Relaxed surfaces of ZnSi2LiCu3S7 (Cc)

Miller indices refer to the conventional cell with roughly a = 16.6 Å, b = 6.4 Å, c = 9.7 Å, beta = 92.8°. A slab's termination, or an adsorbate's site, needn't be the most stable one. Unless it was free, the lattice is the bulk crystal's, which may come from another functional.

A (11-1) slab (12 Cu, 4 Li, 28 S, 8 Si and 4 Zn atoms), relaxed in r2SCAN with the first 22 atoms held:
56
Lattice="8.7543 0 0 -2.7767 11.2764 0 0 0 24.0204" pbc="T T F"
Si 5.476 7.082 10.258
Cu 0.288 7.694 10.268
S -1.37 6.111 10.446
S 3.844 5.579 10.52
Li 4.884 3.372 10.884
Cu 1.32 2.521 11.044
S 3.394 1.562 11.136
S 8.41 0.946 11.235
Zn -1.929 10.19 11.499
Li 3.1 9.527 11.746
S 5.246 8.488 11.833
S 1.523 7.831 12.188
Cu 2.569 5.804 12.5
Zn -1.056 5.225 12.623
S 1.044 4.128 12.688
S 6.141 3.494 12.908
Cu 7.226 1.483 13.139
Cu 3.631 0.592 13.21
S -0.739 10.281 13.547
S 2.962 11.085 13.51
Si 0.296 8.416 13.786
Cu 5.47 7.602 13.94
S 3.835 4.856 7.008
S 3.395 0.954 7.568
S 8.404 0.451 7.699
Cu 4.467 2.899 7.791
Zn 1.391 1.878 8.069
S 1.519 7.185 8.378
S 5.343 7.939 8.353
Cu -2.299 9.834 8.538
Si 2.672 5.437 8.577
Cu 3.215 8.566 8.641
S 6.282 2.771 9.082
S 1.203 3.849 9.124
Si 7.222 0.923 9.394
Cu -0.921 4.271 9.356
Si 3.654 0.204 9.53
S 2.906 10.6 9.555
S -0.443 9.792 9.768
S 3.989 5.903 14.254
S -1.156 6.897 14.29
Si 4.876 4.041 14.539
S 3.321 2.422 14.663
Si 1.308 3.319 14.667
Cu -2.511 10.621 14.835
S 0.017 1.568 14.924
Si 3.192 10.097 15.375
Cu -0.933 5.186 15.725
S 1.422 8.748 15.658
S 4.975 9.047 15.677
Li 2.344 6.447 15.837
Li 3.449 0.228 15.891
Zn 6.802 1.939 16.025
S 5.997 4.037 16.353
S 1.096 4.512 16.356
S 5.634 0.231 16.939

A (010) slab (24 Cu, 8 Li, 56 S, 16 Si and 8 Zn atoms), relaxed in r2SCAN:
112
Lattice="9.682 0 0 0.7737 16.2734 0 0 0 29.0918" pbc="T T F"
S 8.151 13.461 7.109
Li 9.234 11.521 7.199
S 8.08 1.887 8.589
Si 7.608 13.848 9.029
S 6.036 15.282 8.974
S 4.137 6.421 9.2
S 7.147 8.844 9.187
Cu 6.206 0.989 9.313
S 1.588 3.999 9.29
S 9.98 10.862 9.302
Zn 9.14 0.223 9.431
Cu 8.383 7.115 9.794
Cu 5.363 4.704 9.87
Cu 1.781 9.305 9.891
S 1.918 0.469 9.977
S 0.918 7.287 10.052
Si 2.707 2.418 10.181
S 4.784 2.589 10.154
Li 8.964 3.321 10.183
Si 8.104 10.433 10.246
Si 2.453 5.768 10.308
S 6.792 12.174 10.266
S 9.346 14.485 10.28
S 7.505 5.17 10.43
Zn 5.234 8.142 10.414
S 3.815 10.02 10.37
Cu 4.477 15.454 10.494
Cu 0.851 12.644 10.55
Cu 1.7 1.224 12.159
Zn 0.419 8.162 12.216
S 2.797 5.245 12.318
S 8.557 9.917 12.273
S 6.835 0.74 12.438
Li 4.499 3.536 12.4
Si 7.297 5.801 12.434
Si 3.421 10.461 12.393
S 2.083 12.279 12.356
Cu 6.157 12.733 12.428
S 9.618 2.783 12.459
S 4.738 14.537 12.49
Cu 8.988 15.182 12.46
S 5.837 7.368 12.575
S 1.474 15.596 13.223
Cu 0.84 4.658 13.358
Cu 3.732 7.004 13.441
S 2.369 8.857 13.4
S 5.17 10.941 13.433
Si 7.839 2.282 13.466
S 9.083 6.411 13.46
Cu 6.714 9.271 13.479
Li 9.599 11.7 13.48
Si 2.913 14.003 13.487
S 3.434 1.772 13.592
S 6.521 4.096 13.605
S 8.018 13.453 13.603
Zn 5.009 0.014 13.698
Zn 0.168 0.014 15.393
S 8.275 1.772 15.5
S 1.68 4.096 15.487
S 3.177 13.453 15.489
Si 2.998 2.282 15.626
S 4.242 6.411 15.632
Cu 1.873 9.271 15.613
Li 4.758 11.7 15.611
Si 7.754 14.003 15.604
Cu 5.681 4.658 15.734
Cu 8.573 7.004 15.651
S 7.21 8.857 15.692
S 10.011 10.941 15.659
S 6.315 15.596 15.868
S 0.996 7.368 16.517
S 4.777 2.783 16.633
S 9.579 14.537 16.601
Cu 4.147 15.182 16.632
S 1.994 0.74 16.654
Li 9.34 3.536 16.692
Si 2.456 5.801 16.658
Si 8.262 10.461 16.699
S 6.924 12.279 16.736
Cu 1.316 12.733 16.664
S 7.638 5.245 16.773
S 3.716 9.917 16.818
Cu 6.541 1.224 16.933
Zn 5.26 8.162 16.876
Cu 5.692 12.644 18.541
Cu 9.318 15.454 18.598
S 2.664 5.17 18.661
Zn 0.393 8.142 18.678
S 8.656 10.02 18.721
Si 7.294 5.768 18.784
Si 3.263 10.433 18.846
S 1.951 12.174 18.826
S 4.505 14.485 18.811
Si 7.548 2.418 18.911
S 9.625 2.589 18.937
Li 4.123 3.321 18.908
S 5.759 7.287 19.04
S 6.759 0.469 19.115
Cu 0.522 4.704 19.222
Cu 6.622 9.305 19.2
Cu 3.542 7.115 19.297
Zn 4.299 0.223 19.661
Cu 1.365 0.989 19.779
S 6.429 3.999 19.801
S 5.139 10.862 19.79
S 8.978 6.421 19.892
S 2.306 8.844 19.905
Si 2.767 13.848 20.063
S 1.195 15.282 20.118
S 3.239 1.887 20.503
Li 4.393 11.521 21.893
S 3.31 13.461 21.983

A (11-1) slab (12 Cu, 4 Li, 28 S, 8 Si and 4 Zn atoms), relaxed in r2SCAN with the first 20 atoms held:
56
Lattice="8.7543 0 0 -2.7767 11.2764 0 0 0 24.4622" pbc="T T F"
Si 5.476 7.082 10.7
Cu 0.288 7.694 10.71
S -1.37 6.111 10.887
S 3.844 5.579 10.962
Li 4.884 3.372 11.326
Cu 1.32 2.521 11.486
S 3.394 1.562 11.578
S 8.41 0.946 11.677
Zn -1.929 10.19 11.941
Li 3.1 9.527 12.188
S 5.246 8.488 12.274
S 1.523 7.831 12.63
Cu 2.569 5.804 12.942
S 1.044 4.128 13.13
Zn -1.056 5.225 13.064
S 6.141 3.494 13.35
Cu 7.226 1.483 13.58
Cu 3.631 0.592 13.652
S -0.739 10.281 13.989
S 2.962 11.085 13.952
S 3.786 4.794 7.427
S 3.397 0.936 7.999
Li 5.849 5.722 7.976
S 8.388 0.45 8.115
Cu 4.5 2.855 8.242
Zn 1.399 1.818 8.571
S 1.516 7.174 8.783
S 5.349 7.949 8.762
Cu -2.257 9.854 8.93
Si 2.655 5.441 9.071
Cu 3.196 8.575 9.051
S 6.307 2.76 9.515
S 1.21 3.845 9.528
Si 7.246 0.894 9.86
Cu -0.907 4.25 9.867
Si 3.646 0.208 9.991
S 2.908 10.597 9.984
S -0.438 9.783 10.181
Si 0.328 8.41 14.276
Cu 5.421 7.687 14.435
S 4.005 5.908 14.664
S -1.181 6.908 14.682
Si 4.846 4.019 14.988
S 3.338 2.408 15.119
Si 1.344 3.296 15.136
S -0.003 1.594 15.342
Cu -2.476 10.65 15.323
Si 3.124 10.169 15.872
Cu -0.947 5.21 16.133
S 1.458 8.674 16.093
S 4.94 9.113 16.125
Li 2.461 6.456 16.359
Zn 6.805 1.916 16.554
S 6.003 4.05 16.774
S 1.093 4.559 16.759
S 5.592 0.266 17.416

A (001) slab (12 Cu, 4 Li, 28 S, 8 Si and 4 Zn atoms), relaxed in r2SCAN with the first 32 atoms held:
56
Lattice="6.4129 0 0 -3.2064 8.1459 0 0 0 34.0416" pbc="T T F"
S 2.066 5.125 11.639
Zn -0.9 7.919 11.906
S 4.435 0.52 12.491
Cu 1.158 3.216 12.465
S -0.996 3.739 13.29
Cu 2.105 6.707 13.266
S -2.098 7.11 13.785
Si 4.267 1.998 14.043
S 2.262 2.527 14.364
Si -1.084 5.458 14.714
S 0.93 6.003 15.11
Cu 1.117 0.749 15.234
S 5.348 1.311 15.766
Li 2.143 4.176 16.046
S 4.347 4.895 16.474
Zn 0.9 7.69 16.741
S 1.978 0.29 17.326
Cu -1.158 2.986 17.3
S 0.996 3.509 18.125
Cu -2.105 6.477 18.102
S 2.098 6.88 18.62
Si 2.146 1.768 18.879
S 4.151 2.297 19.199
Si 1.084 5.228 19.55
S -0.93 5.773 19.946
Cu 5.296 0.519 20.069
S 1.065 1.081 20.602
Li 4.269 3.946 20.881
S 2.066 4.665 21.31
Zn -0.9 7.46 21.577
Cu 1.158 2.757 22.136
S 4.435 0.06 22.162
S 1.803 0.976 7.47
Zn 3.861 0.571 8.255
S 0.92 4.089 8.378
Cu -1.989 7.449 8.821
S 2.174 7.249 8.898
Si 1.96 2.391 9.125
S 4.069 2.717 9.287
Si 1.101 5.627 9.869
S -0.917 6.212 10.28
Cu 5.268 1.061 10.445
S 1.04 1.587 10.89
Li 4.278 4.293 11.192
S -1.011 3.326 22.933
Cu 2.043 6.215 22.985
S -2.125 6.605 23.358
Si 4.34 1.552 23.74
S 2.314 2.104 24.065
Cu 0.93 0.425 24.429
Si -1.01 5.078 24.44
S 0.915 5.675 24.846
S 5.351 0.761 25.429
Li 2.272 3.949 25.536
Cu 5.041 2.743 26.138
S 4.375 4.756 26.257

A (33-2) slab (36 Cu, 12 Li, 84 S, 24 Si and 12 Zn atoms), relaxed in r2SCAN with the first 102 atoms held:
168
Lattice="8.7543 0 0 2.773 31.1833 0 0 0 27.1032" pbc="T T F"
Cu 3.203 9.543 10.749
S 4.818 17.558 10.686
S 5.206 21.34 10.71
S 8.943 21.964 10.713
Si 3.636 0.851 10.765
Si 7.244 1.578 10.779
S 6.361 3.475 10.792
Cu 7.819 5.215 10.769
Si 2.645 6.043 10.751
S 1.61 7.922 10.821
Cu 6.798 10.434 10.825
S 9.37 13.117 10.814
Li 2.672 18.598 10.771
Cu 6.87 22.925 10.78
Li 10.434 23.791 10.761
S 9.394 26.027 10.765
S 4.18 26.565 10.779
Si 11.025 27.553 10.753
S 5.311 8.721 10.916
S 5.713 12.456 10.927
Zn 7.271 14.21 10.93
Cu 2.141 14.801 10.904
S 9.849 16.852 10.929
Cu 5.838 28.155 10.863
S 1.208 4.457 10.962
S 8.299 10.274 12.536
S 2.9 11.115 12.49
S 10.795 28.682 12.537
Zn 3.621 30.415 12.488
S 8.41 1.281 12.561
S 3.394 1.904 12.564
Cu 1.32 2.866 12.631
Li 4.884 3.731 12.612
S 3.844 5.968 12.616
S 7.385 6.505 12.629
Si 5.476 7.494 12.604
Si 9.613 11.975 12.616
Si 4.468 12.701 12.63
S 3.584 14.598 12.643
Cu 5.042 16.338 12.62
Si 8.623 17.166 12.601
Cu 9.181 20.666 12.6
Li 8.65 29.721 12.622
Cu 9.042 8.096 12.714
S 7.587 19.046 12.672
Cu 4.022 21.558 12.676
S 6.593 24.24 12.665
S 7.185 15.58 12.812
S 2.535 19.844 12.767
S 2.936 23.579 12.778
Zn 4.494 25.334 12.781
Cu 8.118 25.925 12.755
S 7.072 27.975 12.779
Zn 6.826 10.356 14.338
S 8.878 22.239 14.341
S 5.246 8.622 14.388
S 5.634 12.404 14.412
S 9.371 13.028 14.414
S 5.523 21.398 14.386
Cu 3.631 0.606 14.45
Cu 7.226 1.498 14.526
S 1.044 4.181 14.516
Li 3.1 9.661 14.473
Cu 7.298 13.989 14.481
Li 2.108 14.854 14.463
S 9.822 17.091 14.466
S 4.608 17.628 14.48
Si 2.699 18.617 14.454
Si 6.837 23.098 14.467
Si 10.445 23.825 14.48
S 9.562 25.722 14.493
Cu 11.02 27.462 14.471
Si 5.846 28.29 14.452
S 4.81 30.169 14.522
S 6.141 3.52 14.629
Zn 7.699 5.274 14.631
Cu 2.569 5.865 14.605
S 1.523 7.915 14.63
Cu 6.265 19.219 14.565
S 8.512 30.968 14.618
S 4.409 26.704 14.663
S 8.727 1.338 16.237
S 3.328 2.179 16.192
S 2.469 19.745 16.238
Zn 4.049 21.479 16.189
Si 1.287 3.038 16.317
Si 4.895 3.765 16.331
S 4.012 5.662 16.344
Cu 5.47 7.402 16.321
Si 9.051 8.23 16.303
Cu 9.609 11.73 16.301
Li 9.078 20.785 16.323
S 2.857 23.528 16.262
S 6.595 24.151 16.265
Cu 4.521 25.112 16.332
Li 8.085 25.978 16.313
S 7.045 28.215 16.317
S 10.585 28.752 16.331
Si 8.676 29.741 16.305
S 8.015 10.109 16.373
Cu 4.449 12.621 16.377
S 7.021 15.304 16.366
S 8.938 21.925 7.122
S 4.853 17.424 7.178
S 5.19 21.35 7.184
S 9.319 25.822 7.153
Cu 5.9 19.256 7.634
Cu 10.042 23.777 7.654
Zn 6.924 22.65 7.817
Li 2.614 26.709 7.767
S 7.873 19.141 8.773
S 2.473 19.986 8.79
S 3.395 1.879 8.918
S 6.923 15.335 8.919
Si 4.952 16.257 8.92
Si 9.232 20.831 8.936
Si 3.988 21.542 8.925
S 3.101 23.48 8.885
Si 8.188 26.188 8.873
S 7.074 27.964 8.891
S 8.374 1.388 8.975
S 3.717 5.663 8.983
S 3.392 14.88 8.994
S 10.893 28.734 8.993
Li 5.288 7.306 9.106
S 6.756 24.54 9.077
Cu 8.226 17.017 9.427
Cu 8.74 29.323 9.391
Cu 4.58 3.673 9.515
Cu 4.641 24.892 9.465
Cu 3.285 30.593 9.47
Zn 1.394 2.666 9.604
Zn 6.382 19.206 10.619
S 8.455 31.17 10.638
S 5.108 30.309 10.689
Cu 3.137 30.405 15.901
S 2.937 10.903 16.438
S 7.588 6.643 16.504
S 3.284 14.631 16.488
Zn 4.897 16.327 16.488
Cu 8.471 17.077 16.458
S 7.436 19.11 16.494
Zn 6.797 1.412 17.531
Cu 6.089 22.547 17.546
Cu 7.808 4.743 17.674
Cu 6.253 10.233 17.716
Cu 2.76 18.127 17.71
S 6.017 3.48 18.113
Li 2.415 5.937 18.056
S 5.949 12.42 18.14
S 9.27 13.256 18.068
S 8.395 30.797 18.092
S 1.083 3.979 18.157
S 1.429 8.163 18.151
S 4.921 8.577 18.221
Si 3.094 9.656 18.162
Si 7.282 14.145 18.2
Si 2.009 14.858 18.205
S 9.869 16.791 18.246
S 4.778 17.651 18.405
Si 6.384 19.218 18.401
S 5.023 20.975 18.418
Zn 3.981 12.521 19.345
Cu 4.98 15.753 19.551
Li 7.906 17.24 19.565
S 2.813 10.73 19.936
S 3.146 14.564 19.98
S 7.05 15.095 20.038

A (010) slab (18 Cu, 6 Li, 42 S, 12 Si and 6 Zn atoms), relaxed in r2SCAN with the first 28 atoms held:
84
Lattice="9.682 0 0 0.7737 16.2734 0 0 0 25.8854" pbc="T T F"
Zn 0.407 8.132 12.239
S 2.731 5.265 12.284
S 8.539 9.894 12.269
S 1.988 12.242 12.336
S 6.776 0.715 12.448
Cu 1.436 1.142 12.441
Li 4.333 3.539 12.402
Si 7.277 5.809 12.4
Si 3.329 10.458 12.423
S 4.577 14.55 12.404
S 9.568 2.8 12.48
Cu 6.03 12.804 12.498
Cu 8.912 15.137 12.456
S 5.796 7.359 12.568
S 1.342 15.496 13.317
Cu 0.802 4.667 13.387
Cu 3.685 7 13.429
S 2.322 8.851 13.438
Cu 6.664 9.279 13.445
S 5.114 10.937 13.405
Si 7.783 2.321 13.462
S 6.442 4.105 13.549
S 9.031 6.414 13.481
Li 9.561 11.675 13.483
Si 2.823 13.946 13.486
S 3.311 1.757 13.616
S 7.959 13.402 13.602
Zn 5.634 16.269 13.646
S 8.056 13.441 7.11
Li 9.07 11.462 7.196
S 8.019 1.917 8.588
Si 7.534 13.848 9.032
S 5.977 15.303 8.97
S 1.522 4.039 9.237
S 4.094 6.447 9.187
S 7.077 8.861 9.198
Cu 6.162 0.999 9.33
S 9.905 10.864 9.289
Zn 9.057 0.25 9.449
Cu 8.328 7.137 9.782
Cu 5.321 4.729 9.862
Cu 1.729 9.33 9.881
Si 2.665 2.459 10.047
S 0.862 7.311 10.04
S 1.81 0.559 10.118
S 4.725 2.614 10.136
Li 8.93 3.309 10.205
Si 2.401 5.802 10.281
Si 8.038 10.449 10.251
S 6.737 12.192 10.305
S 9.286 14.495 10.265
S 7.475 5.174 10.402
Zn 5.149 8.18 10.422
S 3.749 10.054 10.381
Cu 4.374 15.508 10.426
Cu 0.785 12.651 10.518
Cu 5.239 4.514 15.368
Zn 9.603 0.043 15.464
S 8.203 1.918 15.504
Cu 8.828 7.371 15.459
S 3.021 13.311 15.483
Si 2.81 2.312 15.635
S 1.509 4.055 15.581
S 4.058 6.358 15.62
Si 7.629 13.939 15.605
S 9.953 10.751 15.75
Li 4.475 11.446 15.68
S 7.038 8.695 15.767
Si 7.893 10.596 15.838
S 6.09 15.448 15.846
Cu 6.183 1.193 16.004
Cu 0.866 12.866 16.023
Cu 3.874 15.273 16.103
Zn 4.603 8.387 16.437
S 4.677 2.727 16.597
Cu 1.708 9.136 16.555
S 6.75 12.176 16.648
S 1.849 0.724 16.687
S 9.322 14.583 16.698
Si 2.306 5.711 16.853
S 0.749 7.166 16.916
S 3.565 10.054 17.298
Li 3.842 3.325 18.689
S 2.828 5.304 18.775

A (010) slab with H added as an adsorbate (18 Cu, 1 H, 6 Li, 42 S, 12 Si and 6 Zn atoms, net moment 1 μB), relaxed in r2SCAN with the first 42 atoms held:
85
Lattice="9.682 0 0 0.7737 16.2734 0 0 0 25.8854" pbc="T T F"
Li 9.07 11.462 5.946
S 8.056 13.441 5.86
S 8.019 1.917 7.338
S 5.977 15.303 7.72
Si 7.534 13.848 7.782
S 4.094 6.447 7.937
S 7.077 8.861 7.948
S 1.522 4.039 7.987
S 9.905 10.864 8.039
Cu 6.162 0.999 8.08
Zn 9.057 0.25 8.199
Cu 8.328 7.137 8.532
Cu 5.321 4.729 8.612
Cu 1.729 9.33 8.631
Si 2.665 2.459 8.797
S 0.862 7.311 8.79
S 1.81 0.559 8.868
S 4.725 2.614 8.886
Li 8.93 3.309 8.955
Si 2.401 5.802 9.031
Si 8.038 10.449 9.001
S 9.286 14.495 9.015
S 3.749 10.054 9.131
S 6.737 12.192 9.055
S 7.475 5.174 9.152
Zn 5.149 8.18 9.172
Cu 4.374 15.508 9.176
Cu 0.785 12.651 9.268
S 2.731 5.265 11.034
Zn 0.407 8.132 10.989
S 8.539 9.894 11.019
Si 7.277 5.809 11.15
S 1.988 12.242 11.086
S 6.776 0.715 11.198
Cu 1.436 1.142 11.191
S 9.568 2.8 11.23
Li 4.333 3.539 11.152
Si 3.329 10.458 11.173
Cu 6.03 12.804 11.248
S 4.577 14.55 11.154
Cu 8.912 15.137 11.206
S 5.796 7.359 11.318
S 1.322 15.518 12.087
Cu 0.88 4.588 12.229
S 9.092 6.344 12.165
Cu 3.64 7.041 12.161
S 2.291 8.892 12.201
Cu 6.647 9.305 12.177
S 5.077 10.961 12.225
Si 2.797 13.962 12.212
Si 7.808 2.258 12.25
S 6.476 4.088 12.289
Li 9.561 11.596 12.325
S 7.963 13.384 12.35
Zn 4.888 0.011 12.409
S 3.298 1.774 12.392
Cu 5.266 4.486 14.094
Cu 8.906 7.419 14.095
S 3.057 13.333 14.22
Zn 9.621 0.026 14.251
S 8.222 1.904 14.291
S 4.151 6.37 14.314
Si 2.822 2.332 14.415
S 1.54 4.105 14.398
S 7.174 8.812 14.399
Si 7.635 13.896 14.361
Li 4.537 11.432 14.53
S 9.927 10.846 14.604
S 6.112 15.446 14.586
Cu 6.193 1.192 14.788
Cu 0.945 12.924 14.847
Cu 3.898 15.299 14.862
Zn 4.993 8.347 15.095
Cu 1.833 9.34 15.222
S 4.694 2.738 15.372
S 1.859 0.739 15.459
S 0.893 7.328 15.51
Si 8.025 10.495 15.471
S 6.74 12.244 15.484
S 9.319 14.593 15.464
Si 2.42 5.819 15.572
S 3.757 9.812 16.112
H 8.13 10.1 16.889
Li 3.964 3.509 17.448
S 2.883 5.457 17.515

A (010) slab with H added as an adsorbate (18 Cu, 1 H, 6 Li, 42 S, 12 Si and 6 Zn atoms, net moment 1 μB), relaxed in r2SCAN with the first 42 atoms held:
85
Lattice="9.682 0 0 0.7737 16.2734 0 0 0 25.8854" pbc="T T F"
Li 9.07 11.462 5.946
S 8.056 13.441 5.86
S 8.019 1.917 7.338
S 5.977 15.303 7.72
Si 7.534 13.848 7.782
S 4.094 6.447 7.937
S 7.077 8.861 7.948
S 1.522 4.039 7.987
S 9.905 10.864 8.039
Cu 6.162 0.999 8.08
Zn 9.057 0.25 8.199
Cu 8.328 7.137 8.532
Cu 5.321 4.729 8.612
Cu 1.729 9.33 8.631
Si 2.665 2.459 8.797
S 0.862 7.311 8.79
S 1.81 0.559 8.868
S 4.725 2.614 8.886
Li 8.93 3.309 8.955
Si 2.401 5.802 9.031
Si 8.038 10.449 9.001
S 9.286 14.495 9.015
S 3.749 10.054 9.131
S 6.737 12.192 9.055
S 7.475 5.174 9.152
Zn 5.149 8.18 9.172
Cu 4.374 15.508 9.176
Cu 0.785 12.651 9.268
S 2.731 5.265 11.034
Zn 0.407 8.132 10.989
S 8.539 9.894 11.019
Si 7.277 5.809 11.15
S 1.988 12.242 11.086
S 6.776 0.715 11.198
Cu 1.436 1.142 11.191
S 9.568 2.8 11.23
Li 4.333 3.539 11.152
Si 3.329 10.458 11.173
Cu 6.03 12.804 11.248
S 4.577 14.55 11.154
Cu 8.912 15.137 11.206
S 5.796 7.359 11.318
S 2.343 8.791 12.143
S 1.315 15.523 12.087
Cu 0.871 4.597 12.212
S 9.088 6.351 12.162
Cu 3.717 6.951 12.186
S 5.065 10.942 12.246
Si 2.794 13.974 12.219
Si 7.806 2.259 12.252
S 6.472 4.097 12.298
Li 9.59 11.652 12.292
Zn 4.89 0.01 12.41
S 3.299 1.765 12.378
S 7.939 13.399 12.351
Cu 6.769 9.349 12.452
Cu 5.265 4.499 14.104
Cu 1.268 8.912 14.088
Cu 8.88 7.289 14.153
S 2.997 13.338 14.224
Zn 9.591 0.017 14.261
S 8.207 1.908 14.293
Si 7.771 10.624 14.258
Si 2.815 2.31 14.4
S 1.518 4.065 14.367
S 4.102 6.359 14.374
Si 7.584 13.905 14.37
Li 4.504 11.532 14.533
S 9.873 10.814 14.579
S 6.076 15.461 14.594
Cu 6.176 1.2 14.785
S 7.141 8.587 14.765
Cu 0.855 12.904 14.767
Cu 3.869 15.287 14.86
Zn 4.905 8.291 15.218
S 4.673 2.742 15.368
S 6.77 12.172 15.435
S 1.844 0.735 15.46
S 9.281 14.586 15.46
Si 2.349 5.746 15.586
S 0.897 7.306 15.57
H 2.668 9.502 16.112
S 3.929 9.951 16.291
Li 3.755 3.332 17.435
S 2.797 5.346 17.527

A (010) slab with H added as an adsorbate (18 Cu, 1 H, 6 Li, 42 S, 12 Si and 6 Zn atoms, net moment 1 μB), relaxed in r2SCAN with the first 42 atoms held:
85
Lattice="9.682 0 0 0.7737 16.2734 0 0 0 25.8854" pbc="T T F"
Li 9.07 11.462 5.946
S 8.056 13.441 5.86
S 8.019 1.917 7.338
S 5.977 15.303 7.72
Si 7.534 13.848 7.782
S 4.094 6.447 7.937
S 7.077 8.861 7.948
S 1.522 4.039 7.987
S 9.905 10.864 8.039
Cu 6.162 0.999 8.08
Zn 9.057 0.25 8.199
Cu 8.328 7.137 8.532
Cu 5.321 4.729 8.612
Cu 1.729 9.33 8.631
Si 2.665 2.459 8.797
S 0.862 7.311 8.79
S 1.81 0.559 8.868
S 4.725 2.614 8.886
Li 8.93 3.309 8.955
Si 2.401 5.802 9.031
Si 8.038 10.449 9.001
S 9.286 14.495 9.015
S 3.749 10.054 9.131
S 6.737 12.192 9.055
S 7.475 5.174 9.152
Zn 5.149 8.18 9.172
Cu 4.374 15.508 9.176
Cu 0.785 12.651 9.268
S 2.731 5.265 11.034
Zn 0.407 8.132 10.989
S 8.539 9.894 11.019
Si 7.277 5.809 11.15
S 1.988 12.242 11.086
S 6.776 0.715 11.198
Cu 1.436 1.142 11.191
S 9.568 2.8 11.23
Li 4.333 3.539 11.152
Si 3.329 10.458 11.173
Cu 6.03 12.804 11.248
S 4.577 14.55 11.154
Cu 8.912 15.137 11.206
S 5.796 7.359 11.318
S 1.311 15.525 12.076
Cu 0.856 4.613 12.229
S 9.066 6.384 12.208
Cu 3.682 6.993 12.176
S 2.313 8.824 12.162
Li 9.585 11.651 12.249
Si 2.785 13.977 12.212
Si 7.812 2.251 12.251
S 6.481 4.081 12.285
Cu 6.736 9.423 12.335
S 5.058 10.963 12.253
S 7.95 13.383 12.321
S 3.306 1.743 12.375
Zn 5.675 16.271 12.422
Cu 5.267 4.408 14.092
Cu 8.78 7.334 14.194
S 2.935 13.325 14.216
S 8.205 1.875 14.291
S 4.128 6.274 14.312
Si 7.714 10.34 14.333
Zn 10.362 16.259 14.262
Si 2.817 2.27 14.401
S 1.534 4.026 14.377
Cu 1.596 9 14.398
S 9.814 10.726 14.441
Si 7.603 13.826 14.352
Li 4.608 11.717 14.49
S 6.077 15.377 14.59
Cu 0.786 12.806 14.737
Cu 6.188 1.11 14.766
Cu 3.867 15.247 14.855
Zn 5.082 8.187 15.053
S 4.691 2.66 15.361
S 7.292 8.508 15.43
S 3.534 9.81 15.432
S 6.803 12.075 15.387
S 1.843 0.693 15.456
S 0.886 7.197 15.538
S 9.283 14.532 15.451
Si 2.38 5.72 15.576
H 3.414 9.652 16.762
Li 3.888 3.352 17.43
S 2.914 5.351 17.508

A (010) slab (18 Cu, 6 Li, 42 S, 12 Si and 6 Zn atoms), relaxed in r2SCAN with the first 42 atoms held:
84
Lattice="9.682 0 0 0.7737 16.2734 0 0 0 25.8854" pbc="T T F"
Li 9.07 11.462 5.946
S 8.056 13.441 5.86
S 8.019 1.917 7.338
S 5.977 15.303 7.72
Si 7.534 13.848 7.782
S 4.094 6.447 7.937
S 7.077 8.861 7.948
S 1.522 4.039 7.987
S 9.905 10.864 8.039
Cu 6.162 0.999 8.08
Zn 9.057 0.25 8.199
Cu 8.328 7.137 8.532
Cu 5.321 4.729 8.612
Cu 1.729 9.33 8.631
Si 2.665 2.459 8.797
S 0.862 7.311 8.79
S 1.81 0.559 8.868
S 4.725 2.614 8.886
Li 8.93 3.309 8.955
Si 2.401 5.802 9.031
Si 8.038 10.449 9.001
S 9.286 14.495 9.015
S 3.749 10.054 9.131
S 6.737 12.192 9.055
S 7.475 5.174 9.152
Zn 5.149 8.18 9.172
Cu 4.374 15.508 9.176
Cu 0.785 12.651 9.268
S 2.731 5.265 11.034
Zn 0.407 8.132 10.989
S 8.539 9.894 11.019
Si 7.277 5.809 11.15
S 1.988 12.242 11.086
S 6.776 0.715 11.198
Cu 1.436 1.142 11.191
S 9.568 2.8 11.23
Li 4.333 3.539 11.152
Si 3.329 10.458 11.173
Cu 6.03 12.804 11.248
S 4.577 14.55 11.154
Cu 8.912 15.137 11.206
S 5.796 7.359 11.318
S 1.314 15.522 12.082
Cu 0.878 4.591 12.224
S 9.093 6.353 12.158
Cu 3.644 7.035 12.167
S 2.296 8.88 12.176
S 5.088 10.948 12.218
Li 9.62 11.631 12.24
Si 2.79 13.971 12.214
Si 7.81 2.255 12.256
S 6.477 4.099 12.309
S 7.963 13.369 12.319
Zn 4.888 0.006 12.406
S 3.298 1.755 12.38
Cu 6.787 9.317 12.425
Cu 5.233 4.497 14.098
Cu 8.833 7.28 14.149
S 2.981 13.31 14.209
S 8.209 1.873 14.295
S 4.034 6.334 14.342
Si 7.615 13.878 14.33
Zn 10.381 16.265 14.262
Si 2.812 2.281 14.408
S 1.494 4.014 14.385
Si 7.841 10.527 14.438
S 9.919 10.696 14.469
Li 4.428 11.454 14.476
S 7.043 8.579 14.616
S 6.088 15.407 14.584
Cu 6.176 1.151 14.768
Cu 0.839 12.808 14.754
Cu 3.875 15.243 14.853
Zn 4.599 8.353 15.183
S 4.689 2.71 15.345
Cu 1.665 9.1 15.301
S 6.742 12.11 15.347
S 9.299 14.523 15.447
S 1.859 0.691 15.462
Si 2.308 5.702 15.607
S 0.722 7.122 15.655
S 3.529 10.002 16.045
Li 3.952 3.395 17.445
S 2.858 5.33 17.528
